Relaxed structures from a DFT study of these cases:
- MoOCl4 adsorbed on a full inhibitor layer of butanethiol (bound by BuSH → C4H9S* + ½ H2; 5.6 per nm²) on bare TiN(100)
- the reaction [C4H9S]* + MoOCl4 → Cl* + [C4H9S]MoOCl3 at a full inhibitor layer of butanethiol (bound by BuSH → C4H9S* + ½ H2; 5.6 per nm²) on bare TiN(100)
- the reaction MoOCl4 → MoOCl3* + Cl* at a full inhibitor layer of butanethiol (bound by BuSH → C4H9S* + ½ H2; 5.6 per nm²) on bare TiN(100)
- MoOCl4 adsorbed on a full inhibitor layer of butanethiol (bound by BuSH → C4H9S* + ½ H2; 5.6 per nm²), less one molecule per cell, on bare TiN(100)
- the reaction MoOCl4 → MoOCl3* + Cl* at a full inhibitor layer of butanethiol (bound by BuSH → C4H9S* + ½ H2; 5.6 per nm²), less one molecule per cell, on bare TiN(100)
- the reaction [C4H9S]* + MoOCl4 → Cl* + [C4H9S]MoOCl3* at a full inhibitor layer of butanethiol (bound by BuSH → C4H9S* + ½ H2; 5.6 per nm²), less one molecule per cell, on bare TiN(100)

They can include metastable forms and reference structures, such as a clean host or a free molecule. Learned potentials proposed many of the starting structures, and made any amorphous part.

A slab (C40Cl4H90MoN80OS10Ti80), relaxed in r2SCAN+rVV10 with the first 80 atoms held:
306
Lattice="13.3585 0 0 0 13.3585 0 0 0 30" pbc="T T F"
N 0 0 6
N 6.679 0 6
Ti 4.676 0.668 6
Ti 11.355 0.668 6
N 2.672 1.336 6
N 9.351 1.336 6
Ti 0.668 2.004 6
Ti 7.347 2.004 6
N 5.343 2.672 6
N 12.023 2.672 6
Ti 3.34 3.34 6
Ti 10.019 3.34 6
N 1.336 4.008 6
N 8.015 4.008 6
Ti 6.011 4.676 6
Ti 12.691 4.676 6
N 4.008 5.343 6
N 10.687 5.343 6
Ti 2.004 6.011 6
Ti 8.683 6.011 6
N 0 6.679 6
N 6.679 6.679 6
Ti 4.676 7.347 6
Ti 11.355 7.347 6
N 2.672 8.015 6
N 9.351 8.015 6
Ti 0.668 8.683 6
Ti 7.347 8.683 6
N 5.343 9.351 6
N 12.023 9.351 6
Ti 3.34 10.019 6
Ti 10.019 10.019 6
N 1.336 10.687 6
N 8.015 10.687 6
Ti 6.011 11.355 6
Ti 12.691 11.355 6
N 4.008 12.023 6
N 10.687 12.023 6
Ti 2.004 12.691 6
Ti 8.683 12.691 6
Ti 0 0 8.112
Ti 6.679 0 8.112
N 4.676 0.668 8.112
N 11.355 0.668 8.112
Ti 2.672 1.336 8.112
Ti 9.351 1.336 8.112
N 0.668 2.004 8.112
N 7.347 2.004 8.112
Ti 5.343 2.672 8.112
Ti 12.023 2.672 8.112
N 3.34 3.34 8.112
N 10.019 3.34 8.112
Ti 1.336 4.008 8.112
Ti 8.015 4.008 8.112
N 6.011 4.676 8.112
N 12.691 4.676 8.112
Ti 4.008 5.343 8.112
Ti 10.687 5.343 8.112
N 2.004 6.011 8.112
N 8.683 6.011 8.112
Ti 0 6.679 8.112
Ti 6.679 6.679 8.112
N 4.676 7.347 8.112
N 11.355 7.347 8.112
Ti 2.672 8.015 8.112
Ti 9.351 8.015 8.112
N 0.668 8.683 8.112
N 7.347 8.683 8.112
Ti 5.343 9.351 8.112
Ti 12.023 9.351 8.112
N 3.34 10.019 8.112
N 10.019 10.019 8.112
Ti 1.336 10.687 8.112
Ti 8.015 10.687 8.112
N 6.011 11.355 8.112
N 12.691 11.355 8.112
Ti 4.008 12.023 8.112
Ti 10.687 12.023 8.112
N 2.004 12.691 8.112
N 8.683 12.691 8.112
Ti 4.662 0.661 10.237
Ti 11.366 0.673 10.224
Ti 0.655 1.997 10.237
Ti 7.359 2.009 10.224
Ti 3.351 3.345 10.224
Ti 10.005 3.332 10.238
Ti 5.998 4.668 10.237
Ti 12.702 4.68 10.223
Ti 1.991 6.003 10.236
Ti 8.694 6.017 10.224
Ti 11.341 7.34 10.237
Ti 4.687 7.352 10.223
Ti 0.68 8.689 10.222
Ti 7.333 8.676 10.237
Ti 3.326 10.012 10.236
Ti 10.03 10.025 10.225
Ti 12.677 11.348 10.237
Ti 6.023 11.361 10.223
Ti 2.015 12.697 10.223
Ti 8.67 12.684 10.237
N 6.673 0.009 10.267
N 2.665 1.344 10.267
N 9.355 1.325 10.27
N 5.347 2.661 10.27
N 12.016 2.68 10.267
N 1.339 3.997 10.27
N 8.009 4.016 10.267
N 10.69 5.333 10.27
N 4.001 5.351 10.267
N 6.683 6.669 10.269
N 13.352 6.687 10.265
N 2.676 8.005 10.268
N 9.344 8.024 10.267
N 12.026 9.341 10.269
N 5.337 9.36 10.266
N 1.329 10.696 10.266
N 8.019 10.677 10.269
N 4.011 12.013 10.268
N 10.68 12.031 10.267
N 0.003 13.348 10.27
N 0.732 8.716 12.247
N 4.606 0.636 12.294
N 11.415 0.699 12.254
N 0.598 1.971 12.294
N 7.407 2.035 12.253
N 9.948 3.306 12.292
N 3.4 3.37 12.254
N 5.941 4.642 12.292
N 12.751 4.706 12.254
N 1.934 5.978 12.292
N 8.743 6.042 12.254
N 11.284 7.314 12.291
N 4.735 7.378 12.252
N 7.274 8.649 12.286
N 3.268 9.985 12.29
N 10.08 10.049 12.258
N 12.621 11.321 12.293
N 6.072 11.386 12.252
N 2.064 12.722 12.252
N 8.613 12.657 12.293
Ti 6.671 0.022 12.38
Ti 9.365 1.312 12.377
Ti 2.663 1.359 12.381
Ti 5.358 2.649 12.376
Ti 12.014 2.694 12.381
Ti 1.35 3.984 12.377
Ti 8.007 4.03 12.38
Ti 10.701 5.321 12.377
Ti 3.999 5.366 12.38
Ti 6.692 6.656 12.376
Ti 13.353 6.698 12.375
Ti 2.687 7.993 12.375
Ti 9.341 8.038 12.379
Ti 12.038 9.328 12.373
Ti 5.334 9.375 12.377
Ti 1.329 10.71 12.378
Ti 8.029 10.667 12.376
Ti 4.02 12.003 12.375
Ti 10.68 12.044 12.381
Ti 0.014 13.336 12.377
S 10.283 0.078 14.507
S 6.28 1.417 14.507
S 2.262 2.757 14.509
S 11.609 4.085 14.505
S 7.602 5.429 14.503
S 3.599 6.765 14.503
S 12.964 8.086 14.484
S 8.899 9.437 14.5
S 4.918 10.786 14.495
S 0.929 12.108 14.502
H 10.793 7.234 15.095
H 6.7 8.629 15.103
H 4.112 0.589 15.182
H 0.087 1.94 15.175
H 9.434 3.259 15.162
H 5.427 4.607 15.167
H 1.428 5.939 15.17
H 2.748 9.958 15.162
H 12.115 11.292 15.174
H 8.115 12.609 15.186
C 11.731 7.414 15.633
C 7.642 8.784 15.643
C 5.07 0.748 15.691
C 1.042 2.097 15.689
C 10.387 3.419 15.68
C 6.383 4.762 15.681
C 2.382 6.102 15.684
C 3.704 10.117 15.674
C 13.075 11.438 15.683
C 9.076 12.761 15.692
H 1.407 1.114 15.998
H 10.756 2.439 15.989
H 6.752 3.78 15.985
H 2.754 5.124 15.997
H 12.103 6.443 15.968
H 7.996 7.801 15.961
H 4.076 9.136 15.977
H 0.081 10.451 15.977
H 9.448 11.777 15.985
H 5.442 13.126 15.995
H 11.132 9.312 16.427
H 9.784 5.292 16.537
H 1.79 7.982 16.534
H 6.974 10.636 16.503
H 3.11 11.987 16.548
H 8.477 1.26 16.588
H 4.485 2.622 16.562
H 0.454 3.974 16.551
H 5.781 6.63 16.552
H 12.491 13.302 16.573
C 11.515 8.357 16.802
C 7.454 9.71 16.836
C 8.925 0.312 16.902
C 4.91 1.668 16.892
C 0.878 3.022 16.886
C 10.216 4.345 16.875
C 6.223 5.684 16.881
C 2.217 7.034 16.875
C 3.54 11.035 16.876
C 12.924 12.349 16.892
H 8.438 9.989 17.223
H 9.92 0.548 17.299
H 5.9 1.889 17.308
H 1.867 3.245 17.303
H 11.202 4.578 17.294
H 7.214 5.92 17.284
H 3.206 7.262 17.289
H 9.613 7.513 17.339
H 12.478 8.567 17.282
H 4.53 11.261 17.29
H 0.56 12.574 17.297
H 8.358 3.493 17.549
H 3.045 0.831 17.564
H 12.371 2.187 17.561
H 4.38 4.823 17.585
H 0.355 6.199 17.563
H 5.652 8.797 17.582
H 1.683 10.185 17.551
H 11.076 11.494 17.579
H 7.094 12.788 17.611
C 10.553 7.787 17.833
C 4.035 1.055 17.98
C 0.002 2.415 17.977
C 9.343 3.735 17.967
C 5.373 5.064 17.985
C 1.344 6.437 17.974
C 6.647 9.067 17.959
C 2.672 10.415 17.965
C 12.067 11.726 17.988
C 8.087 13.035 18.006
H 10.963 6.858 18.245
H 7.126 8.126 18.248
H 4.459 0.092 18.282
H 0.426 1.453 18.284
H 9.779 2.78 18.28
H 5.817 4.109 18.283
H 1.774 5.481 18.293
H 3.103 9.453 18.261
H 12.501 10.765 18.285
H 8.541 12.081 18.298
H 9.904 9.718 18.604
H 3.451 2.914 18.946
H 12.774 4.281 18.937
H 8.742 5.603 18.913
H 0.743 8.309 18.906
H 6.039 10.909 18.944
H 2.091 12.269 18.941
H 11.481 0.219 18.965
H 7.479 1.517 18.994
H 4.771 6.916 18.953
C 10.282 8.759 18.965
C 7.948 0.56 19.238
C 3.889 1.947 19.206
C 13.211 3.314 19.198
C 9.185 4.64 19.182
C 5.233 5.96 19.209
C 1.193 7.352 19.181
C 6.513 9.955 19.189
C 2.522 11.297 19.196
C 11.923 12.609 19.219
H 11.203 8.973 19.511
H 2.163 7.566 19.637
H 7.49 10.172 19.628
H 8.925 0.775 19.677
H 4.86 2.141 19.668
H 0.822 3.51 19.662
H 10.148 4.849 19.651
H 6.208 6.175 19.654
H 9.538 8.355 19.654
H 3.49 11.48 19.669
H 12.895 12.8 19.68
H 8.545 4.182 19.939
H 0.557 6.905 19.947
H 1.872 10.829 19.938
H 7.344 0.073 20.005
H 3.25 1.482 19.958
H 12.571 2.853 19.952
H 4.616 5.486 19.975
H 5.913 9.469 19.961
H 11.292 12.133 19.972
Cl 11.56 6.618 21.574
Cl 12.631 9.625 21.686
Cl 9.596 10.618 21.852
Cl 8.561 7.602 22.027
Mo 10.638 8.606 22.35
O 10.796 8.57 23.989

A slab (C40Cl4H90MoN80OS10Ti80), relaxed in r2SCAN+rVV10 with the first 80 atoms held:
306
Lattice="13.3585 0 0 0 13.3585 0 0 0 30" pbc="T T F"
N 0 0 6
N 6.679 0 6
Ti 4.676 0.668 6
Ti 11.355 0.668 6
N 2.672 1.336 6
N 9.351 1.336 6
Ti 0.668 2.004 6
Ti 7.347 2.004 6
N 5.343 2.672 6
N 12.023 2.672 6
Ti 3.34 3.34 6
Ti 10.019 3.34 6
N 1.336 4.008 6
N 8.015 4.008 6
Ti 6.011 4.676 6
Ti 12.691 4.676 6
N 4.008 5.343 6
N 10.687 5.343 6
Ti 2.004 6.011 6
Ti 8.683 6.011 6
N 0 6.679 6
N 6.679 6.679 6
Ti 4.676 7.347 6
Ti 11.355 7.347 6
N 2.672 8.015 6
N 9.351 8.015 6
Ti 0.668 8.683 6
Ti 7.347 8.683 6
N 5.343 9.351 6
N 12.023 9.351 6
Ti 3.34 10.019 6
Ti 10.019 10.019 6
N 1.336 10.687 6
N 8.015 10.687 6
Ti 6.011 11.355 6
Ti 12.691 11.355 6
N 4.008 12.023 6
N 10.687 12.023 6
Ti 2.004 12.691 6
Ti 8.683 12.691 6
Ti 0 0 8.112
Ti 6.679 0 8.112
N 4.676 0.668 8.112
N 11.355 0.668 8.112
Ti 2.672 1.336 8.112
Ti 9.351 1.336 8.112
N 0.668 2.004 8.112
N 7.347 2.004 8.112
Ti 5.343 2.672 8.112
Ti 12.023 2.672 8.112
N 3.34 3.34 8.112
N 10.019 3.34 8.112
Ti 1.336 4.008 8.112
Ti 8.015 4.008 8.112
N 6.011 4.676 8.112
N 12.691 4.676 8.112
Ti 4.008 5.343 8.112
Ti 10.687 5.343 8.112
N 2.004 6.011 8.112
N 8.683 6.011 8.112
Ti 0 6.679 8.112
Ti 6.679 6.679 8.112
N 4.676 7.347 8.112
N 11.355 7.347 8.112
Ti 2.672 8.015 8.112
Ti 9.351 8.015 8.112
N 0.668 8.683 8.112
N 7.347 8.683 8.112
Ti 5.343 9.351 8.112
Ti 12.023 9.351 8.112
N 3.34 10.019 8.112
N 10.019 10.019 8.112
Ti 1.336 10.687 8.112
Ti 8.015 10.687 8.112
N 6.011 11.355 8.112
N 12.691 11.355 8.112
Ti 4.008 12.023 8.112
Ti 10.687 12.023 8.112
N 2.004 12.691 8.112
N 8.683 12.691 8.112
Ti 4.663 0.662 10.235
Ti 11.366 0.674 10.225
Ti 0.654 1.998 10.237
Ti 7.359 2.009 10.225
Ti 3.352 3.345 10.223
Ti 10.006 3.333 10.238
Ti 5.999 4.668 10.237
Ti 12.702 4.68 10.223
Ti 1.992 6.003 10.236
Ti 8.695 6.017 10.224
Ti 11.34 7.339 10.239
Ti 4.687 7.353 10.222
Ti 0.678 8.688 10.22
Ti 7.335 8.676 10.238
Ti 3.325 10.012 10.236
Ti 10.028 10.024 10.226
Ti 12.676 11.347 10.237
Ti 6.024 11.361 10.225
Ti 2.014 12.698 10.222
Ti 8.67 12.683 10.237
N 6.673 0.008 10.268
N 2.665 1.345 10.267
N 9.355 1.325 10.272
N 5.348 2.662 10.271
N 12.016 2.68 10.268
N 1.34 3.998 10.27
N 8.01 4.016 10.268
N 10.691 5.333 10.272
N 4.003 5.351 10.267
N 6.684 6.669 10.271
N 13.353 6.686 10.266
N 2.676 8.004 10.269
N 9.345 8.023 10.269
N 12.025 9.34 10.271
N 5.337 9.36 10.267
N 1.328 10.696 10.266
N 8.019 10.676 10.271
N 4.011 12.013 10.268
N 10.68 12.03 10.268
N 0.002 13.349 10.269
N 4.736 7.379 12.246
N 0.729 8.715 12.239
N 4.605 0.635 12.292
N 11.414 0.7 12.256
N 0.598 1.971 12.294
N 7.408 2.034 12.254
N 9.949 3.305 12.294
N 3.402 3.371 12.25
N 5.944 4.642 12.296
N 12.752 4.707 12.255
N 1.937 5.978 12.296
N 8.742 6.042 12.252
N 11.284 7.314 12.299
N 7.275 8.65 12.29
N 3.263 9.984 12.285
N 10.08 10.046 12.263
N 12.618 11.319 12.289
N 6.072 11.386 12.257
N 2.062 12.723 12.252
N 8.612 12.656 12.291
Ti 6.67 0.02 12.383
Ti 9.366 1.311 12.378
Ti 2.663 1.358 12.38
Ti 5.36 2.649 12.377
Ti 12.015 2.697 12.385
Ti 1.352 3.987 12.377
Ti 8.009 4.029 12.385
Ti 10.7 5.324 12.379
Ti 4.003 5.365 12.383
Ti 6.693 6.655 12.377
Ti 13.354 6.696 12.38
Ti 2.686 7.991 12.375
Ti 9.34 8.039 12.387
Ti 12.036 9.324 12.374
Ti 5.332 9.377 12.377
Ti 1.325 10.711 12.378
Ti 8.031 10.664 12.382
Ti 4.016 12.006 12.375
Ti 10.68 12.04 12.383
Ti 0.01 13.34 12.378
S 10.277 0.056 14.506
S 6.276 1.411 14.507
S 2.272 2.762 14.5
S 11.612 4.087 14.509
S 7.629 5.421 14.508
S 3.64 6.757 14.502
S 13.022 8.085 14.484
S 8.896 9.43 14.519
S 4.874 10.794 14.485
S 0.905 12.123 14.493
H 6.688 8.615 15.059
H 2.684 9.978 15.11
H 4.099 0.605 15.177
H 0.097 1.96 15.18
H 9.454 3.227 15.169
H 5.479 4.569 15.208
H 1.492 5.934 15.239
H 12.101 11.288 15.193
H 8.115 12.565 15.172
H 10.887 7.358 15.363
C 7.603 8.798 15.635
C 3.632 10.134 15.638
C 5.059 0.746 15.687
C 1.057 2.11 15.686
C 10.411 3.382 15.681
C 6.441 4.738 15.707
C 2.468 6.079 15.717
C 13.064 11.453 15.689
C 9.073 12.72 15.682
C 11.906 7.417 15.758
H 3.995 9.152 15.948
H 1.418 1.126 15.994
H 10.793 2.395 15.953
H 6.829 3.762 16.005
H 2.844 5.092 15.995
H 12.24 6.398 15.97
H 7.954 7.831 15.995
H 0.09 10.476 15.989
H 9.451 11.736 15.969
H 5.418 13.117 15.982
H 6.868 10.66 16.423
H 0.492 3.995 16.55
H 2.994 11.992 16.508
H 8.501 1.224 16.579
H 4.501 2.622 16.573
H 9.744 5.19 16.631
H 5.826 6.596 16.588
H 1.909 7.938 16.631
H 12.466 13.32 16.559
H 11.537 9.263 16.792
C 7.337 9.744 16.797
C 3.454 11.055 16.837
C 8.913 0.261 16.897
C 4.912 1.659 16.895
C 0.91 3.039 16.882
C 10.236 4.255 16.916
C 6.284 5.657 16.91
C 2.357 6.987 16.933
C 12.927 12.382 16.886
C 12.002 8.294 17
H 13.061 8.49 17.199
H 8.288 10.043 17.246
H 4.441 11.311 17.235
H 0.571 12.637 17.248
H 9.903 0.464 17.322
H 5.905 1.862 17.313
H 1.903 3.254 17.292
H 11.221 4.524 17.313
H 7.277 5.908 17.302
H 3.364 7.217 17.302
H 9.464 7.182 17.316
H 5.503 8.804 17.416
H 3.035 0.841 17.559
H 12.403 2.213 17.561
H 8.467 3.232 17.588
H 4.46 4.777 17.634
H 1.632 10.155 17.552
H 7.029 12.812 17.554
H 0.543 6.11 17.678
H 11.116 11.534 17.711
C 6.46 9.098 17.866
C 2.622 10.418 17.945
C 4.027 1.05 17.977
C 0.036 2.435 17.975
C 9.438 3.536 17.999
C 5.455 5.024 18.022
C 12.13 11.789 18.045
C 8.026 12.999 17.972
C 1.542 6.355 18.057
C 9.849 7.702 18.196
C 11.365 7.677 18.238
H 6.934 8.171 18.2
H 9.493 8.733 18.165
H 3.088 9.474 18.243
H 8.427 12.02 18.25
H 4.439 0.079 18.271
H 0.457 1.471 18.273
H 9.957 2.605 18.254
H 5.912 4.071 18.311
H 2 5.399 18.334
H 11.729 6.652 18.374
H 12.588 10.846 18.366
H 5.8 10.957 18.79
H 2.023 12.273 18.909
H 11.58 0.324 18.96
H 7.495 1.484 19.001
H 3.471 2.91 18.957
H 12.822 4.296 18.951
H 4.85 6.867 19.005
H 8.585 5.218 19.077
H 9.414 7.232 19.077
H 0.958 8.197 19.06
H 11.718 8.232 19.112
C 6.217 9.988 19.077
C 7.91 0.498 19.225
C 3.892 1.933 19.21
C 13.254 3.325 19.203
C 2.467 11.309 19.171
C 12.061 12.739 19.233
C 9.224 4.354 19.263
C 5.324 5.914 19.251
C 1.423 7.236 19.292
H 7.147 10.172 19.616
H 3.436 11.507 19.635
H 13.063 12.973 19.601
H 8.889 0.647 19.687
H 4.865 2.106 19.677
H 0.867 3.51 19.667
H 10.169 4.727 19.666
H 6.301 6.138 19.685
H 2.405 7.442 19.725
H 5.523 9.517 19.777
H 1.827 10.839 19.92
H 7.267 0.02 19.967
H 3.243 1.472 19.957
H 12.611 2.86 19.953
H 8.748 3.755 20.042
H 4.721 5.432 20.024
H 0.812 6.761 20.062
H 11.502 12.296 20.056
Cl 9.528 10.618 20.661
Cl 12.471 9.642 21.336
Cl 8.287 7.822 21.52
Cl 11.274 6.712 21.761
Mo 10.354 8.828 21.901
O 10.248 9.231 23.495

A slab (C40Cl4H90MoN80OS10Ti80, net moment 0.6 μB), relaxed in r2SCAN+rVV10 with the first 80 atoms held:
306
Lattice="13.3585 0 0 0 13.3585 0 0 0 30" pbc="T T F"
N 0 0 6
N 6.679 0 6
Ti 4.676 0.668 6
Ti 11.355 0.668 6
N 2.672 1.336 6
N 9.351 1.336 6
Ti 0.668 2.004 6
Ti 7.347 2.004 6
N 5.343 2.672 6
N 12.023 2.672 6
Ti 3.34 3.34 6
Ti 10.019 3.34 6
N 1.336 4.008 6
N 8.015 4.008 6
Ti 6.011 4.676 6
Ti 12.691 4.676 6
N 4.008 5.343 6
N 10.687 5.343 6
Ti 2.004 6.011 6
Ti 8.683 6.011 6
N 0 6.679 6
N 6.679 6.679 6
Ti 4.676 7.347 6
Ti 11.355 7.347 6
N 2.672 8.015 6
N 9.351 8.015 6
Ti 0.668 8.683 6
Ti 7.347 8.683 6
N 5.343 9.351 6
N 12.023 9.351 6
Ti 3.34 10.019 6
Ti 10.019 10.019 6
N 1.336 10.687 6
N 8.015 10.687 6
Ti 6.011 11.355 6
Ti 12.691 11.355 6
N 4.008 12.023 6
N 10.687 12.023 6
Ti 2.004 12.691 6
Ti 8.683 12.691 6
Ti 0 0 8.112
Ti 6.679 0 8.112
N 4.676 0.668 8.112
N 11.355 0.668 8.112
Ti 2.672 1.336 8.112
Ti 9.351 1.336 8.112
N 0.668 2.004 8.112
N 7.347 2.004 8.112
Ti 5.343 2.672 8.112
Ti 12.023 2.672 8.112
N 3.34 3.34 8.112
N 10.019 3.34 8.112
Ti 1.336 4.008 8.112
Ti 8.015 4.008 8.112
N 6.011 4.676 8.112
N 12.691 4.676 8.112
Ti 4.008 5.343 8.112
Ti 10.687 5.343 8.112
N 2.004 6.011 8.112
N 8.683 6.011 8.112
Ti 0 6.679 8.112
Ti 6.679 6.679 8.112
N 4.676 7.347 8.112
N 11.355 7.347 8.112
Ti 2.672 8.015 8.112
Ti 9.351 8.015 8.112
N 0.668 8.683 8.112
N 7.347 8.683 8.112
Ti 5.343 9.351 8.112
Ti 12.023 9.351 8.112
N 3.34 10.019 8.112
N 10.019 10.019 8.112
Ti 1.336 10.687 8.112
Ti 8.015 10.687 8.112
N 6.011 11.355 8.112
N 12.691 11.355 8.112
Ti 4.008 12.023 8.112
Ti 10.687 12.023 8.112
N 2.004 12.691 8.112
N 8.683 12.691 8.112
Ti 4.662 0.662 10.236
Ti 11.366 0.673 10.224
Ti 0.655 1.997 10.237
Ti 7.358 2.009 10.223
Ti 3.351 3.345 10.223
Ti 10.005 3.332 10.237
Ti 5.998 4.668 10.237
Ti 12.701 4.68 10.223
Ti 1.991 6.003 10.235
Ti 8.694 6.017 10.224
Ti 11.341 7.34 10.237
Ti 4.687 7.352 10.222
Ti 0.68 8.689 10.222
Ti 7.333 8.676 10.236
Ti 3.326 10.012 10.235
Ti 10.03 10.025 10.224
Ti 12.677 11.348 10.236
Ti 6.023 11.361 10.223
Ti 2.015 12.697 10.222
Ti 8.67 12.684 10.236
N 6.673 0.009 10.268
N 2.665 1.345 10.268
N 9.355 1.325 10.271
N 5.347 2.661 10.271
N 12.016 2.68 10.268
N 1.339 3.997 10.27
N 8.008 4.016 10.268
N 10.69 5.333 10.271
N 4.001 5.351 10.268
N 6.683 6.669 10.27
N 13.352 6.687 10.266
N 2.676 8.005 10.269
N 9.344 8.024 10.268
N 12.026 9.341 10.27
N 5.337 9.36 10.267
N 1.329 10.696 10.266
N 8.019 10.677 10.269
N 4.011 12.013 10.269
N 10.68 12.031 10.268
N 0.003 13.349 10.27
N 0.732 8.716 12.245
N 4.605 0.635 12.293
N 11.414 0.699 12.253
N 0.597 1.97 12.293
N 7.407 2.034 12.252
N 9.947 3.305 12.291
N 3.399 3.37 12.253
N 5.94 4.642 12.291
N 12.751 4.706 12.253
N 1.933 5.977 12.29
N 8.742 6.042 12.253
N 11.283 7.313 12.29
N 4.735 7.378 12.251
N 7.273 8.648 12.285
N 3.267 9.985 12.289
N 10.08 10.048 12.257
N 12.62 11.321 12.291
N 6.071 11.386 12.252
N 2.064 12.722 12.251
N 8.612 12.657 12.292
Ti 6.67 0.022 12.382
Ti 9.364 1.312 12.379
Ti 2.662 1.359 12.383
Ti 5.357 2.648 12.378
Ti 12.014 2.693 12.382
Ti 1.349 3.984 12.379
Ti 8.006 4.03 12.382
Ti 10.7 5.321 12.378
Ti 3.998 5.365 12.382
Ti 6.691 6.656 12.377
Ti 13.352 6.698 12.376
Ti 2.686 7.993 12.377
Ti 9.34 8.038 12.381
Ti 12.037 9.328 12.374
Ti 5.333 9.375 12.379
Ti 1.328 10.71 12.38
Ti 8.028 10.666 12.378
Ti 4.019 12.003 12.377
Ti 10.679 12.043 12.383
Ti 0.013 13.336 12.378
S 10.281 0.078 14.505
S 6.278 1.417 14.506
S 2.261 2.757 14.508
S 11.607 4.084 14.503
S 7.6 5.428 14.502
S 3.597 6.764 14.502
S 12.965 8.086 14.481
S 8.897 9.437 14.498
S 4.916 10.786 14.494
S 0.928 12.109 14.5
H 10.795 7.232 15.092
H 6.699 8.63 15.103
H 4.112 0.59 15.184
H 0.087 1.941 15.177
H 9.435 3.258 15.164
H 5.428 4.607 15.169
H 1.428 5.939 15.173
H 2.748 9.959 15.164
H 12.116 11.293 15.176
H 8.116 12.608 15.188
C 11.733 7.413 15.631
C 7.64 8.784 15.643
C 5.07 0.749 15.692
C 1.042 2.097 15.69
C 10.388 3.419 15.681
C 6.384 4.763 15.682
C 2.383 6.102 15.686
C 3.704 10.118 15.675
C 13.076 11.439 15.684
C 9.077 12.761 15.693
H 1.409 1.115 15.998
H 10.758 2.439 15.99
H 6.754 3.781 15.985
H 2.756 5.124 15.998
H 12.106 6.443 15.966
H 7.996 7.802 15.96
H 4.078 9.137 15.978
H 0.084 10.452 15.977
H 9.45 11.777 15.985
H 5.443 13.126 15.996
H 11.136 9.313 16.424
H 9.787 5.294 16.539
H 1.793 7.984 16.537
H 6.975 10.638 16.505
H 8.481 1.262 16.59
H 4.487 2.623 16.564
H 0.457 3.976 16.553
H 5.784 6.631 16.555
H 3.112 11.988 16.551
H 12.495 13.304 16.575
C 11.517 8.357 16.798
C 7.455 9.711 16.836
C 8.927 0.312 16.903
C 4.911 1.669 16.893
C 0.88 3.023 16.887
C 10.218 4.346 16.876
C 6.225 5.684 16.882
C 2.218 7.034 16.877
C 3.542 11.036 16.878
C 12.928 12.35 16.893
H 8.438 9.989 17.224
H 9.922 0.545 17.301
H 5.902 1.888 17.31
H 1.869 3.245 17.304
H 11.204 4.578 17.295
H 7.216 5.919 17.286
H 3.208 7.261 17.291
H 9.613 7.514 17.331
H 12.479 8.565 17.28
H 4.532 11.26 17.292
H 0.564 12.573 17.297
H 8.359 3.494 17.548
H 3.046 0.833 17.565
H 12.373 2.188 17.561
H 4.382 4.824 17.586
H 0.356 6.2 17.563
H 5.652 8.798 17.582
H 1.684 10.186 17.553
H 11.079 11.497 17.579
H 7.094 12.79 17.61
C 10.552 7.788 17.827
C 4.036 1.056 17.981
C 0.003 2.416 17.978
C 9.344 3.736 17.968
C 5.375 5.064 17.986
C 1.345 6.437 17.976
C 6.646 9.068 17.959
C 2.673 10.415 17.966
C 12.07 11.727 17.989
C 8.088 13.035 18.006
H 10.96 6.86 18.241
H 7.125 8.127 18.248
H 4.46 0.092 18.282
H 0.427 1.453 18.284
H 9.779 2.78 18.28
H 5.819 4.109 18.284
H 1.775 5.481 18.293
H 3.104 9.453 18.262
H 12.504 10.765 18.286
H 8.539 12.081 18.298
H 9.905 9.722 18.594
H 3.454 2.915 18.948
H 12.776 4.282 18.938
H 8.744 5.604 18.914
H 0.744 8.31 18.908
H 6.041 10.91 18.946
H 2.094 12.269 18.944
H 11.486 0.22 18.967
H 7.482 1.517 18.995
H 4.774 6.916 18.955
C 10.28 8.763 18.956
C 7.95 0.559 19.239
C 3.891 1.947 19.207
C 13.213 3.314 19.198
C 9.186 4.64 19.182
C 5.236 5.959 19.21
C 1.193 7.352 19.183
C 6.515 9.955 19.19
C 2.523 11.296 19.199
C 11.928 12.61 19.22
H 11.201 8.974 19.504
H 2.163 7.565 19.64
H 9.536 8.36 19.645
H 7.491 10.169 19.63
H 8.926 0.771 19.68
H 4.862 2.139 19.67
H 0.824 3.509 19.663
H 10.149 4.85 19.653
H 6.211 6.174 19.656
H 3.492 11.477 19.671
H 12.901 12.8 19.68
H 8.546 4.183 19.939
H 0.556 6.906 19.948
H 1.873 10.828 19.94
H 7.344 0.072 20.005
H 3.251 1.482 19.959
H 12.572 2.854 19.952
H 4.619 5.486 19.976
H 5.914 9.47 19.961
H 11.3 12.132 19.974
Cl 11.566 6.615 21.543
Cl 12.638 9.629 21.652
Cl 9.599 10.624 21.821
Cl 8.56 7.601 21.989
Mo 10.643 8.606 22.335
O 10.799 8.569 23.974
